Relaxed structures from a DFT study of H at the coincidence interface of Rh(111) with two sheets of graphene

They can include metastable forms and reference structures, such as a clean host or a free molecule. Learned potentials proposed many of the starting structures, and made any amorphous part.

A periodic cell (HRh108), relaxed in r2SCAN+rVV10:
109
Lattice="11.362 0 0 0 11.362 0 0 0 11.362" pbc="T T T"
Rh 5.681 5.684 -0.001
Rh 9.464 5.684 -0.001
Rh 7.572 7.576 0
Rh 5.681 9.467 -0.001
Rh 9.464 9.468 -0.001
H 1.891 1.895 1.894
Rh 3.823 1.895 1.893
Rh 7.573 1.895 1.893
Rh 11.322 1.895 1.893
Rh 1.892 3.827 1.893
Rh 5.682 3.792 1.893
Rh 9.464 3.792 1.893
Rh 3.789 5.685 1.893
Rh 7.573 5.682 1.893
Rh 11.356 5.685 1.893
Rh 1.892 7.576 1.893
Rh 5.679 7.576 1.893
Rh 9.466 7.576 1.893
Rh 3.789 9.466 1.893
Rh 7.572 9.469 1.893
Rh 11.356 9.467 1.893
Rh 1.892 11.325 1.893
Rh 5.682 11.36 1.893
Rh 9.463 11.359 1.893
Rh 7.573 0 3.788
Rh 1.892 1.895 3.825
Rh 5.682 1.895 3.791
Rh 9.464 1.895 3.79
Rh 3.793 3.797 3.795
Rh 7.573 3.79 3.788
Rh 11.352 3.797 3.795
Rh 1.892 5.685 3.791
Rh 5.681 5.684 3.787
Rh 9.464 5.684 3.787
Rh 3.787 7.576 3.788
Rh 7.573 7.576 3.787
Rh 11.359 7.576 3.788
Rh 1.892 9.466 3.791
Rh 5.681 9.468 3.787
Rh 9.464 9.468 3.787
Rh 3.793 11.355 3.795
Rh 11.352 11.355 3.795
Rh 5.681 0.001 5.683
Rh 9.464 0.001 5.683
Rh 3.789 1.895 5.683
Rh 7.573 1.895 5.681
Rh 11.356 1.895 5.684
Rh 1.892 3.792 5.684
Rh 5.681 3.789 5.683
Rh 9.464 3.789 5.683
Rh 3.786 5.684 5.682
Rh 7.573 5.683 5.681
Rh 11.36 5.684 5.683
Rh 1.892 7.576 5.681
Rh 5.679 7.576 5.681
Rh 9.466 7.576 5.681
Rh 3.785 9.468 5.683
Rh 7.573 9.469 5.681
Rh 11.36 9.468 5.683
Rh 1.892 11.36 5.683
Rh 3.786 0 7.574
Rh 7.572 0.001 7.574
Rh 11.359 0 7.574
Rh 1.892 1.895 7.574
Rh 5.679 1.895 7.574
Rh 9.466 1.895 7.574
Rh 3.786 3.79 7.574
Rh 7.573 3.789 7.574
Rh 11.359 3.789 7.574
Rh 1.892 5.682 7.574
Rh 5.679 5.683 7.574
Rh 9.466 5.683 7.574
Rh 3.785 7.576 7.574
Rh 7.573 7.576 7.574
Rh 11.36 7.576 7.574
Rh 1.892 9.469 7.574
Rh 5.679 9.469 7.574
Rh 9.466 9.469 7.574
Rh 5.681 0.001 9.466
Rh 9.464 0.001 9.466
Rh 3.789 1.895 9.465
Rh 7.573 1.895 9.468
Rh 11.356 1.895 9.465
Rh 1.892 3.792 9.465
Rh 5.681 3.789 9.466
Rh 9.464 3.789 9.466
Rh 3.786 5.684 9.466
Rh 7.573 5.683 9.468
Rh 11.36 5.684 9.466
Rh 1.892 7.576 9.468
Rh 5.679 7.576 9.467
Rh 9.466 7.576 9.467
Rh 3.786 9.467 9.466
Rh 7.572 9.469 9.467
Rh 11.36 9.468 9.466
Rh 1.892 11.359 9.465
Rh 1.892 1.895 11.324
Rh 7.572 0 11.361
Rh 5.682 1.895 11.358
Rh 9.463 1.895 11.358
Rh 3.793 3.797 11.353
Rh 7.573 3.789 11.361
Rh 11.352 3.797 11.353
Rh 1.892 5.685 11.358
Rh 3.786 7.576 11.361
Rh 11.359 7.576 11.36
Rh 1.892 9.467 11.358
Rh 3.794 11.355 11.353
Rh 11.352 11.355 11.354

A periodic cell (HRh108), relaxed in r2SCAN+rVV10:
109
Lattice="11.362 0 0 0 11.362 0 0 0 11.362" pbc="T T T"
Rh 7.574 0.002 0
Rh 5.682 1.897 0
Rh 3.8 3.802 0
Rh 7.573 3.792 0
Rh 1.894 5.684 0
Rh 5.683 5.685 0
Rh 9.467 5.685 0
Rh 0 7.576 0
Rh 3.789 7.576 0
Rh 7.574 7.576 0
Rh 5.683 9.47 0
Rh 9.457 9.459 0
H 0.949 0.948 0.948
Rh 5.682 0.002 1.895
Rh 3.795 1.901 1.898
Rh 7.574 1.897 1.894
Rh 11.307 1.951 1.948
Rh 1.898 3.797 1.898
Rh 5.683 3.791 1.895
Rh 9.456 3.802 1.895
Rh 0 5.685 1.895
Rh 3.789 5.685 1.895
Rh 7.574 5.685 1.895
Rh 1.894 7.576 1.894
Rh 5.683 7.576 1.895
Rh 9.467 7.576 1.895
Rh 3.8 9.459 1.895
Rh 7.573 9.47 1.895
Rh 11.358 9.464 1.899
Rh 1.949 11.31 1.949
Rh 9.462 11.36 1.898
Rh 3.8 0.002 3.8
Rh 7.573 0.002 3.789
Rh 1.898 1.901 3.795
Rh 5.683 1.897 3.789
Rh 9.457 1.897 3.8
Rh 0 3.802 3.8
Rh 3.789 3.791 3.789
Rh 7.572 3.792 3.79
Rh 1.894 5.685 3.789
Rh 5.682 5.684 3.788
Rh 9.466 5.687 3.79
Rh 0 7.576 3.789
Rh 3.79 7.574 3.79
Rh 7.575 7.577 3.788
Rh 1.895 9.459 3.8
Rh 5.685 9.469 3.79
Rh 9.467 9.47 3.789
Rh 11.358 11.361 3.795
Rh 1.894 0.002 5.682
Rh 5.682 0.002 5.683
Rh 9.467 0.002 5.683
Rh 0 1.896 5.683
Rh 3.789 1.897 5.683
Rh 7.574 1.897 5.683
Rh 1.894 3.791 5.683
Rh 5.682 3.79 5.682
Rh 9.467 3.792 5.685
Rh 0 5.685 5.683
Rh 3.788 5.684 5.682
Rh 7.574 5.684 5.682
Rh 1.894 7.576 5.683
Rh 5.682 7.576 5.682
Rh 9.468 7.577 5.682
Rh 0 9.47 5.683
Rh 3.789 9.469 5.685
Rh 7.575 9.47 5.682
Rh 0 0.002 7.574
Rh 3.789 0.002 7.574
Rh 7.574 0.003 7.574
Rh 1.894 1.896 7.574
Rh 5.682 1.897 7.574
Rh 9.467 1.897 7.574
Rh 0 3.791 7.574
Rh 3.789 3.792 7.572
Rh 7.574 3.791 7.575
Rh 1.894 5.685 7.574
Rh 5.682 5.684 7.575
Rh 9.468 5.684 7.575
Rh 0 7.577 7.574
Rh 3.788 7.577 7.575
Rh 7.574 7.577 7.574
Rh 1.895 9.47 7.573
Rh 5.682 9.47 7.575
Rh 9.467 9.469 7.572
Rh 5.683 0.002 9.467
Rh 9.456 0.002 9.457
Rh 3.8 1.897 9.457
Rh 7.573 1.897 9.467
Rh 11.358 1.901 9.462
Rh 1.895 3.802 9.457
Rh 5.685 3.792 9.467
Rh 9.467 3.791 9.467
Rh 0 5.686 9.467
Rh 3.789 5.687 9.467
Rh 7.574 5.684 9.468
Rh 1.895 7.576 9.468
Rh 5.682 7.577 9.468
Rh 9.466 7.574 9.467
Rh 0 9.459 9.457
Rh 3.789 9.47 9.467
Rh 7.571 9.469 9.467
Rh 1.898 11.36 9.462
Rh 1.948 1.951 11.308
Rh 11.307 11.311 11.308
Rh 3.794 -0.001 11.358
Rh 9.461 1.901 11.358
Rh 11.358 3.797 11.358
Rh 1.898 9.464 11.358

A periodic cell (HRh107), relaxed in r2SCAN+rVV10:
108
Lattice="11.362 0 0 0 11.362 0 0 0 11.362" pbc="T T T"
H 8.27 10.663 0.701
Rh 1.886 0.007 1.886
Rh 5.691 0.013 1.862
Rh 9.447 0.035 1.872
Rh 3.785 1.899 1.886
Rh 7.561 1.883 1.863
Rh 11.353 1.9 1.887
Rh 1.886 3.794 1.89
Rh 5.675 3.79 1.886
Rh 9.461 3.789 1.887
Rh 3.78 5.687 1.89
Rh 7.568 5.688 1.886
Rh 11.355 5.688 1.888
Rh 1.886 7.581 1.888
Rh 5.674 7.583 1.887
Rh 9.46 7.585 1.885
Rh 3.784 9.475 1.887
Rh 7.54 9.489 1.873
Rh 11.35 9.477 1.885
Rh 3.784 0.006 3.777
Rh 7.561 0.012 3.772
Rh 11.357 0.006 3.783
Rh 1.887 1.901 3.783
Rh 5.672 1.901 3.778
Rh 9.46 1.9 3.779
Rh 3.782 3.793 3.779
Rh 7.568 3.79 3.777
Rh 11.353 3.792 3.779
Rh 1.886 5.688 3.781
Rh 5.673 5.687 3.783
Rh 9.462 5.688 3.781
Rh 3.782 7.583 3.779
Rh 7.568 7.578 3.784
Rh 11.352 7.584 3.778
Rh 1.885 9.474 3.78
Rh 5.674 9.475 3.779
Rh 9.459 9.477 3.776
Rh 1.892 0.005 5.68
Rh 5.674 0.006 5.675
Rh 9.461 0.007 5.674
Rh 3.78 1.902 5.676
Rh 7.568 1.9 5.675
Rh 11.357 1.901 5.675
Rh 1.887 3.795 5.674
Rh 5.672 3.795 5.676
Rh 9.464 3.794 5.674
Rh 3.779 5.688 5.675
Rh 7.569 5.682 5.68
Rh 11.355 5.687 5.674
Rh 1.886 7.581 5.674
Rh 5.674 7.579 5.675
Rh 9.462 7.581 5.674
Rh 3.78 9.472 5.674
Rh 7.568 9.476 5.674
Rh 11.354 9.474 5.674
Rh 3.787 0.005 7.575
Rh 7.567 0.007 7.584
Rh 11.351 0.006 7.572
Rh 1.888 1.902 7.568
Rh 5.676 1.898 7.574
Rh 9.46 1.899 7.573
Rh 3.783 3.791 7.571
Rh 7.569 3.788 7.575
Rh 11.352 3.792 7.569
Rh 1.887 5.688 7.567
Rh 5.672 5.687 7.567
Rh 9.464 5.687 7.568
Rh 3.782 7.584 7.569
Rh 7.568 7.584 7.572
Rh 11.353 7.583 7.569
Rh 1.886 9.472 7.568
Rh 5.675 9.476 7.573
Rh 9.461 9.475 7.572
Rh 1.887 0.006 9.462
Rh 5.705 0.006 9.494
Rh 9.436 0.013 9.479
Rh 3.786 1.899 9.463
Rh 7.567 1.869 9.494
Rh 11.352 1.901 9.46
Rh 1.887 3.795 9.46
Rh 5.675 3.788 9.463
Rh 9.46 3.79 9.463
Rh 3.779 5.686 9.46
Rh 7.567 5.687 9.462
Rh 11.356 5.687 9.461
Rh 1.887 7.579 9.461
Rh 5.673 7.583 9.461
Rh 9.461 7.583 9.462
Rh 3.784 9.475 9.463
Rh 7.561 9.499 9.479
Rh 11.353 9.475 9.462
Rh 11.345 0.012 11.349
Rh 9.437 1.883 11.349
Rh 7.562 7.59 11.349
Rh 5.691 9.499 11.349
Rh 9.447 9.488 11.327
Rh 3.796 0.007 11.355
Rh 1.887 1.9 11.356
Rh 5.705 1.87 11.355
Rh 3.787 3.788 11.357
Rh 7.567 3.779 11.355
Rh 11.351 3.79 11.356
Rh 1.892 5.682 11.357
Rh 5.674 5.687 11.355
Rh 9.461 5.688 11.356
Rh 3.784 7.585 11.356
Rh 11.357 7.578 11.356
Rh 1.886 9.476 11.356

A periodic cell (C64HRh91), relaxed in r2SCAN+rVV10 with the first 45 atoms held:
156
Lattice="9.3746 2.3196 0 -6.6962 6.9589 0 0 0 22.1977" pbc="T T T"
C -3.356 3.497 15.655
C 5.347 3.485 15.655
C 4 3.873 15.656
C 6.356 4.457 15.656
C 3.663 5.233 15.655
C 4.673 6.205 15.656
C 5.68 2.144 15.91
C 3.005 2.914 15.913
C 7.684 4.075 15.913
C -2.361 4.456 15.91
C 2.336 5.615 15.91
C 4.34 7.546 15.913
C 4.676 1.186 16.094
C 3.344 1.572 16.113
C 7.012 1.767 16.105
C -0.698 2.72 16.113
C 8.012 2.727 16.094
C 1.674 3.304 16.094
C -1.03 4.066 16.094
C 1.343 4.65 16.105
C -2.7 5.798 16.105
C -4.032 6.185 16.094
C 2.008 6.963 16.094
C 3.008 7.923 16.113
C 2.346 0.584 16.37
C 0.992 0.979 16.419
C 0.657 2.349 16.37
C 9.347 2.323 16.37
C -0.012 5.023 16.354
C -0.347 6.391 16.391
C -1.7 6.785 16.354
C 0.67 7.366 16.354
Rh 0.968 2.531 18.628
Rh 9.034 2.502 18.628
Rh -0.329 4.842 18.623
Rh -4.348 7.182 18.628
Rh -1.699 7.15 18.623
Rh 0.985 7.182 18.623
Rh -1.703 2.513 18.7
Rh 3.668 2.546 18.7
Rh 6.334 2.536 18.697
Rh -3.027 4.827 18.697
Rh 5.01 4.845 18.724
Rh 2.348 4.853 18.697
Rh 3.69 7.157 18.7
Rh 0.992 0.979 0.804
Rh 3.676 0.977 0.803
Rh -3.028 3.299 0.803
Rh -0.349 3.304 0.803
Rh 2.332 3.299 0.804
Rh 5.011 3.299 0.802
Rh 7.686 3.298 0.805
Rh -4.365 5.616 0.804
Rh -1.687 5.618 0.797
Rh 0.991 5.618 0.797
Rh 3.67 5.616 0.802
Rh -0.347 7.937 0.797
Rh 2.327 7.933 0.803
Rh -1.687 2.524 2.998
Rh 0.99 2.525 2.999
Rh 3.668 2.526 2.998
Rh 6.351 2.522 2.994
Rh 9.028 2.526 2.999
Rh -3.025 4.849 2.994
Rh -0.35 4.845 2.994
Rh 2.326 4.845 2.994
Rh 5.009 4.845 2.992
Rh -4.367 7.166 2.999
Rh -1.687 7.167 2.994
Rh 0.993 7.164 2.994
Rh 3.671 7.166 2.998
Rh -0.351 1.749 5.186
Rh 2.327 1.758 5.186
Rh 5.008 1.755 5.192
Rh -1.689 4.072 5.192
Rh 0.99 4.076 5.191
Rh 3.669 4.075 5.192
Rh 6.346 4.072 5.192
Rh -5.7 6.392 5.186
Rh -3.025 6.392 5.191
Rh -0.349 6.393 5.193
Rh 2.331 6.393 5.192
Rh 5.01 6.391 5.191
Rh 0.989 8.71 5.191
Rh 0.99 0.98 7.349
Rh 3.667 0.98 7.349
Rh -0.348 3.298 7.348
Rh 2.33 7.94 7.349
Rh -3.028 3.299 7.36
Rh 2.33 3.299 7.356
Rh 5.008 3.3 7.36
Rh 7.686 3.3 7.356
Rh -4.367 5.619 7.357
Rh -1.689 5.617 7.362
Rh 0.991 5.619 7.362
Rh 3.669 5.619 7.36
Rh -0.35 7.94 7.363
Rh -1.686 2.525 9.509
Rh 0.989 2.52 9.504
Rh 3.667 2.525 9.508
Rh 6.354 2.536 9.512
Rh 9.03 2.527 9.504
Rh -3.041 4.846 9.513
Rh -0.351 4.807 9.517
Rh 2.335 4.834 9.513
Rh 5.009 4.845 9.524
Rh -4.372 7.168 9.504
Rh -1.721 7.185 9.518
Rh 1.024 7.181 9.518
Rh 3.668 7.165 9.508
H -0.352 6.391 10.411
C 5.034 4.878 12.485
C -1.661 1.784 12.638
C 4.365 2.554 12.634
C 3.024 2.944 12.632
C -1.994 3.14 12.636
C 6.707 3.134 12.636
C -3.333 3.527 12.559
C 5.369 3.52 12.558
C 2.686 4.3 12.627
C -3.667 4.88 12.635
C -5.011 5.266 12.637
C 3.691 5.266 12.554
C 3.356 6.619 12.633
C 0.01 0.045 12.724
C 2.357 0.624 12.723
C -0.324 1.399 12.709
C 2.021 1.978 12.706
C 0.681 2.366 12.72
C -5.345 6.617 12.709
C 4.7 1.205 12.785
C 7.04 1.785 12.785
C 0.347 3.719 12.78
C -0.993 4.105 12.784
C 1.352 4.687 12.778
C -2.665 5.842 12.787
C 2.02 7.003 12.781
C -3.001 7.196 12.785
C 1.684 8.357 12.784
C -1.328 5.456 12.875
C 1.017 6.038 12.87
C -0.323 6.424 12.947
C -0.659 7.778 12.875
Rh 2.325 1.747 20.841
Rh 5.011 1.739 20.831
Rh -0.339 1.75 20.841
Rh -1.676 4.081 20.831
Rh 0.986 4.06 20.823
Rh 3.661 4.064 20.841
Rh 6.361 4.068 20.841
Rh -5.707 6.401 20.842
Rh -3.034 6.403 20.823
Rh -0.348 6.392 20.823
Rh 2.318 6.397 20.831
Rh 5.007 6.404 20.841
Rh 1.005 8.712 20.823

A periodic cell (C64HRh91), relaxed in r2SCAN+rVV10 with the first 45 atoms held:
156
Lattice="9.3746 2.3196 0 -6.6962 6.9589 0 0 0 22.1977" pbc="T T T"
C -3.356 3.497 15.655
C 5.347 3.485 15.655
C 4 3.873 15.656
C 6.356 4.457 15.656
C 3.663 5.233 15.655
C 4.673 6.205 15.656
C 5.68 2.144 15.91
C 3.005 2.914 15.913
C 7.684 4.075 15.913
C -2.361 4.456 15.91
C 2.336 5.615 15.91
C 4.34 7.546 15.913
C 4.676 1.186 16.094
C 3.344 1.572 16.113
C 7.012 1.767 16.105
C -0.698 2.72 16.113
C 8.012 2.727 16.094
C 1.674 3.304 16.094
C -1.03 4.066 16.094
C 1.343 4.65 16.105
C -2.7 5.798 16.105
C -4.032 6.185 16.094
C 2.008 6.963 16.094
C 3.008 7.923 16.113
C 2.346 0.584 16.37
C 0.992 0.979 16.419
C 0.657 2.349 16.37
C 9.347 2.323 16.37
C -0.012 5.023 16.354
C -0.347 6.391 16.391
C -1.7 6.785 16.354
C 0.67 7.366 16.354
Rh 0.968 2.531 18.628
Rh 9.034 2.502 18.628
Rh -0.329 4.842 18.623
Rh -4.348 7.182 18.628
Rh -1.699 7.15 18.623
Rh 0.985 7.182 18.623
Rh -1.703 2.513 18.7
Rh 3.668 2.546 18.7
Rh 6.334 2.536 18.697
Rh -3.027 4.827 18.697
Rh 5.01 4.845 18.724
Rh 2.348 4.853 18.697
Rh 3.69 7.157 18.7
Rh 0.992 0.981 0.806
Rh 3.676 0.979 0.8
Rh -3.028 3.301 0.801
Rh -0.35 3.306 0.802
Rh 2.332 3.301 0.804
Rh 5.011 3.301 0.801
Rh 7.687 3.3 0.804
Rh -4.365 5.618 0.802
Rh -1.688 5.62 0.796
Rh 0.991 5.619 0.796
Rh 3.67 5.617 0.802
Rh -0.347 7.939 0.796
Rh 2.327 7.934 0.801
Rh -1.686 2.525 2.997
Rh 0.989 2.526 2.998
Rh 3.666 2.528 2.997
Rh 6.35 2.525 2.992
Rh 9.027 2.529 2.998
Rh -0.35 4.846 2.992
Rh 2.326 4.846 2.993
Rh 5.008 4.846 2.99
Rh -3.026 4.85 2.992
Rh -4.367 7.17 2.997
Rh -1.687 7.169 2.992
Rh 0.992 7.166 2.992
Rh 3.67 7.17 2.996
Rh -0.351 1.756 5.192
Rh 2.329 1.759 5.191
Rh 5.007 1.758 5.189
Rh -1.689 4.076 5.19
Rh 0.989 4.077 5.19
Rh 3.67 4.078 5.191
Rh 6.346 4.075 5.19
Rh -5.707 6.39 5.184
Rh -3.03 6.398 5.181
Rh -0.35 6.396 5.19
Rh 2.329 6.394 5.189
Rh 5.013 6.395 5.183
Rh 0.988 8.713 5.189
Rh 0.99 0.981 7.344
Rh -1.693 5.622 7.348
Rh 3.667 0.983 7.352
Rh -3.029 3.302 7.359
Rh -0.35 3.302 7.358
Rh 2.33 3.302 7.358
Rh 5.007 3.304 7.358
Rh 7.686 3.304 7.356
Rh -4.368 5.622 7.351
Rh 0.989 5.623 7.358
Rh 3.67 5.624 7.351
Rh -0.35 7.943 7.356
Rh 2.328 7.942 7.352
Rh -1.698 2.524 9.513
Rh 0.988 2.488 9.513
Rh 3.679 2.521 9.511
Rh 6.354 2.526 9.509
Rh 9.028 2.525 9.503
Rh 5.007 4.848 9.52
Rh -3.035 4.856 9.505
Rh -0.389 4.869 9.513
Rh 2.356 4.865 9.514
Rh -4.363 7.171 9.502
Rh -1.687 7.174 9.5
Rh 0.991 7.178 9.504
Rh 3.666 7.174 9.506
H 0.973 4.07 10.396
C 4.934 4.796 12.499
C 4.265 2.474 12.638
C -2.091 3.059 12.643
C 6.61 3.053 12.613
C 5.27 3.44 12.556
C 7.617 4.023 12.648
C -3.766 4.798 12.617
C 3.592 5.183 12.594
C 5.944 5.765 12.551
C 3.258 6.537 12.646
C 4.266 7.504 12.628
C -0.421 1.318 12.741
C 2.926 2.864 12.7
C 2.59 4.218 12.717
C -2.763 5.761 12.742
C -5.443 6.535 12.711
C -4.438 7.502 12.735
C -2.095 8.082 12.742
C 0.247 8.662 12.738
C 2.591 9.242 12.726
C 1.923 1.897 12.77
C 0.583 2.284 12.805
C -1.09 4.022 12.804
C -1.426 5.375 12.832
C 1.922 6.922 12.773
C -3.099 7.114 12.754
C -0.757 7.695 12.802
C 1.586 8.275 12.755
C 0.249 3.636 12.87
C 1.256 4.604 12.865
C 0.919 5.956 12.871
C -0.422 6.343 12.887
Rh 2.324 1.748 20.841
Rh 5.011 1.739 20.831
Rh -0.34 1.751 20.841
Rh -1.676 4.082 20.832
Rh 0.986 4.061 20.822
Rh 3.66 4.064 20.84
Rh 6.36 4.068 20.841
Rh -5.707 6.403 20.841
Rh -3.034 6.403 20.822
Rh -0.348 6.393 20.822
Rh 2.318 6.398 20.831
Rh 5.007 6.404 20.84
Rh 1.005 8.714 20.822

A periodic cell (C64HRh91), relaxed in r2SCAN+rVV10 with the first 45 atoms held:
156
Lattice="9.3746 2.3196 0 -6.6962 6.9589 0 0 0 22.1977" pbc="T T T"
C -3.356 3.497 15.655
C 5.347 3.485 15.655
C 4 3.873 15.656
C 6.356 4.457 15.656
C 3.663 5.233 15.655
C 4.673 6.205 15.656
C 5.68 2.144 15.91
C 3.005 2.914 15.913
C 7.684 4.075 15.913
C -2.361 4.456 15.91
C 2.336 5.615 15.91
C 4.34 7.546 15.913
C 4.676 1.186 16.094
C 3.344 1.572 16.113
C 7.012 1.767 16.105
C -0.698 2.72 16.113
C 8.012 2.727 16.094
C 1.674 3.304 16.094
C -1.03 4.066 16.094
C 1.343 4.65 16.105
C -2.7 5.798 16.105
C -4.032 6.185 16.094
C 2.008 6.963 16.094
C 3.008 7.923 16.113
C 2.346 0.584 16.37
C 0.992 0.979 16.419
C 0.657 2.349 16.37
C 9.347 2.323 16.37
C -0.012 5.023 16.354
C -0.347 6.391 16.391
C -1.7 6.785 16.354
C 0.67 7.366 16.354
Rh 0.968 2.531 18.628
Rh 9.034 2.502 18.628
Rh -0.329 4.842 18.623
Rh -4.348 7.182 18.628
Rh -1.699 7.15 18.623
Rh 0.985 7.182 18.623
Rh -1.703 2.513 18.7
Rh 3.668 2.546 18.7
Rh 6.334 2.536 18.697
Rh -3.027 4.827 18.697
Rh 5.01 4.845 18.724
Rh 2.348 4.853 18.697
Rh 3.69 7.157 18.7
Rh 0.988 0.981 0.804
Rh 3.673 0.98 0.798
Rh -3.031 3.302 0.801
Rh -0.352 3.306 0.801
Rh 2.329 3.302 0.804
Rh 5.008 3.302 0.8
Rh 7.683 3.3 0.804
Rh -4.368 5.619 0.804
Rh -1.69 5.62 0.794
Rh 0.988 5.619 0.796
Rh 3.667 5.618 0.801
Rh -0.35 7.94 0.796
Rh 2.324 7.935 0.801
Rh -1.691 2.526 2.995
Rh 0.984 2.528 2.997
Rh 3.662 2.529 2.995
Rh 6.347 2.526 2.991
Rh 9.024 2.528 2.997
Rh -0.354 4.848 2.991
Rh 2.321 4.848 2.991
Rh 5.004 4.848 2.989
Rh -3.03 4.851 2.992
Rh -4.373 7.17 2.996
Rh -1.692 7.169 2.99
Rh 0.989 7.167 2.991
Rh 3.666 7.17 2.996
Rh -0.357 1.757 5.19
Rh 2.323 1.754 5.183
Rh 4.998 1.762 5.18
Rh -1.694 4.077 5.188
Rh 0.984 4.078 5.188
Rh 3.663 4.08 5.189
Rh 6.339 4.078 5.189
Rh -5.711 6.395 5.19
Rh -3.028 6.397 5.181
Rh -0.354 6.397 5.188
Rh 2.325 6.396 5.189
Rh 5.004 6.396 5.189
Rh 0.983 8.716 5.188
Rh 0.983 0.985 7.349
Rh 3.661 0.985 7.348
Rh 2.323 3.301 7.346
Rh -4.373 5.625 7.346
Rh -0.361 7.946 7.345
Rh -3.035 3.304 7.357
Rh -0.355 3.305 7.352
Rh 5 3.306 7.355
Rh 7.679 3.305 7.354
Rh -1.696 5.623 7.354
Rh 0.984 5.623 7.357
Rh 3.663 5.623 7.359
Rh 2.32 7.944 7.355
Rh -1.693 2.532 9.508
Rh 0.976 2.527 9.502
Rh 3.664 2.527 9.506
Rh 6.346 2.531 9.502
Rh 9.021 2.54 9.504
Rh -0.374 4.845 9.505
Rh 2.316 4.806 9.514
Rh 5.012 4.846 9.522
Rh -3.037 4.859 9.505
Rh -4.375 7.179 9.501
Rh -1.7 7.173 9.498
Rh 0.944 7.185 9.507
Rh 3.691 7.193 9.513
H 2.3 6.395 10.386
C 5.098 4.835 12.518
C -1.596 1.74 12.65
C 4.43 2.511 12.629
C 3.09 2.901 12.638
C -1.929 3.096 12.624
C 6.773 3.09 12.646
C -3.269 3.483 12.567
C 5.435 3.477 12.566
C -3.603 4.836 12.64
C 3.758 5.224 12.617
C -0.258 1.354 12.726
C 2.087 1.935 12.707
C 0.747 2.322 12.723
C -0.926 4.061 12.746
C 2.754 4.257 12.663
C -4.945 5.221 12.69
C -2.599 5.8 12.743
C -5.28 6.573 12.745
C 3.425 6.574 12.723
C -4.274 7.54 12.722
C -1.93 8.12 12.746
C 0.413 3.676 12.765
C 1.418 4.643 12.789
C -1.261 5.414 12.807
C -6.62 6.96 12.771
C -2.935 7.153 12.752
C -0.593 7.734 12.832
C 1.751 8.313 12.833
C 0.411 8.7 12.79
C 1.084 5.994 12.878
C -0.257 6.38 12.889
C 2.089 6.96 12.853
Rh 2.322 1.748 20.84
Rh 5.01 1.74 20.831
Rh -0.341 1.751 20.841
Rh -1.678 4.081 20.831
Rh 0.984 4.061 20.821
Rh 3.658 4.065 20.84
Rh 6.359 4.068 20.84
Rh -5.709 6.402 20.841
Rh -3.036 6.403 20.821
Rh -0.349 6.394 20.822
Rh 2.316 6.398 20.831
Rh 5.005 6.405 20.84
Rh 1.004 8.714 20.822
